Relaxed surfaces of MoW4C5 (C2)

Miller indices refer to the conventional cell with roughly a = 6.4 Å, b = 5.0 Å, c = 6.5 Å, beta = 91.3°. A slab's termination, or an adsorbate's site, needn't be the most stable one. Unless it was free, the lattice is the bulk crystal's, which may come from another functional.

A (11-2) slab with N added as an adsorbate (C30Mo6NW24), relaxed in RPBE with the first 30 atoms held:
61
Lattice="8.1822 0 0 1.7659 10.2241 0 0 0 20.6718" pbc="T T F"
C 2.045 0 6.342
C 6.136 0 6.342
C 4.036 2.046 6.348
C 8.127 2.046 6.348
C 1.932 4.085 6.338
C 6.023 4.085 6.338
C 3.923 6.138 6.332
C 8.014 6.138 6.332
C 1.822 8.181 6.342
C 5.913 8.181 6.342
Mo 0.001 0.001 6.949
Mo 4.092 0.001 6.949
W 1.988 2.039 6.947
W 6.079 2.039 6.947
W 3.975 4.093 6.949
W 8.066 4.093 6.949
W 1.878 6.133 6.95
W 5.969 6.133 6.95
W 3.871 8.184 6.939
W 7.962 8.184 6.939
C 0.999 1.021 8.667
C 5.09 1.021 8.667
C 2.983 3.066 8.659
C 7.074 3.066 8.659
C 4.971 5.115 8.663
C 9.062 5.115 8.663
C 2.873 7.157 8.664
C 6.964 7.157 8.664
C 4.861 9.203 8.669
C 8.952 9.203 8.669
W 3.039 1.025 9.497
W 7.137 1.025 9.508
Mo 0.938 3.067 9.505
Mo 5.026 3.072 9.491
W 2.934 5.104 9.505
W 7.02 5.111 9.512
W 4.919 7.159 9.507
W 9.004 7.156 9.51
W 2.815 9.208 9.495
W 6.907 9.2 9.501
C 1.832 8.161 11.145
C 2.055 0.012 11.232
C 6.126 0.018 11.16
C 4.02 2.057 11.183
C 1.948 4.083 11.214
C 6.02 4.091 11.201
C 3.934 6.118 11.181
C 8.014 6.125 11.25
C 5.9 8.184 11.23
C 8.122 2.045 11.269
W 8.072 4.081 11.949
W 3.865 8.174 11.933
W 4.09 0.014 11.963
W 1.995 2.052 11.98
W 6.042 2.077 11.958
W 3.992 4.072 11.969
Mo 1.913 6.129 11.991
Mo 5.954 6.143 12.004
W 7.989 8.207 12.065
W 9.928 10.179 12.09
N 8.968 9.148 13.436

A (11-2) slab with N added as an adsorbate (C30Mo6NW24), relaxed in RPBE with the first 30 atoms held:
61
Lattice="8.1822 0 0 1.7659 10.2241 0 0 0 20.6718" pbc="T T F"
C 2.045 0 6.342
C 6.136 0 6.342
C 4.036 2.046 6.348
C 8.127 2.046 6.348
C 1.932 4.085 6.338
C 6.023 4.085 6.338
C 3.923 6.138 6.332
C 8.014 6.138 6.332
C 1.822 8.181 6.342
C 5.913 8.181 6.342
Mo 0.001 0.001 6.949
Mo 4.092 0.001 6.949
W 1.988 2.039 6.947
W 6.079 2.039 6.947
W 3.975 4.093 6.949
W 8.066 4.093 6.949
W 1.878 6.133 6.95
W 5.969 6.133 6.95
W 3.871 8.184 6.939
W 7.962 8.184 6.939
C 0.999 1.021 8.667
C 5.09 1.021 8.667
C 2.983 3.066 8.659
C 7.074 3.066 8.659
C 4.971 5.115 8.663
C 9.062 5.115 8.663
C 2.873 7.157 8.664
C 6.964 7.157 8.664
C 4.861 9.203 8.669
C 8.952 9.203 8.669
W 3.044 1.022 9.506
W 7.13 1.027 9.496
Mo 0.939 3.069 9.503
Mo 5.033 3.066 9.494
W 2.927 5.106 9.506
W 7.025 5.107 9.507
W 4.915 7.161 9.51
W 9.005 7.154 9.509
W 2.816 9.206 9.501
W 6.901 9.203 9.497
C 3.947 6.109 11.149
C 6.128 0.018 11.174
C 4.036 2.04 11.209
C 8.118 2.049 11.214
C 6.04 4.073 11.186
C 8.006 6.127 11.243
C 1.808 8.203 11.153
C 5.915 8.182 11.234
C 2.049 0.019 11.257
C 1.934 4.084 11.255
W 4.01 4.07 11.934
W 7.956 8.208 11.941
W 1.988 2.062 11.979
W 6.072 2.064 11.994
W 8.069 4.082 11.958
Mo 5.973 6.111 11.996
W 5.874 10.207 11.981
W 9.916 10.222 11.958
Mo 1.919 6.156 12.101
W 3.829 8.159 12.068
N 2.937 7.146 13.433
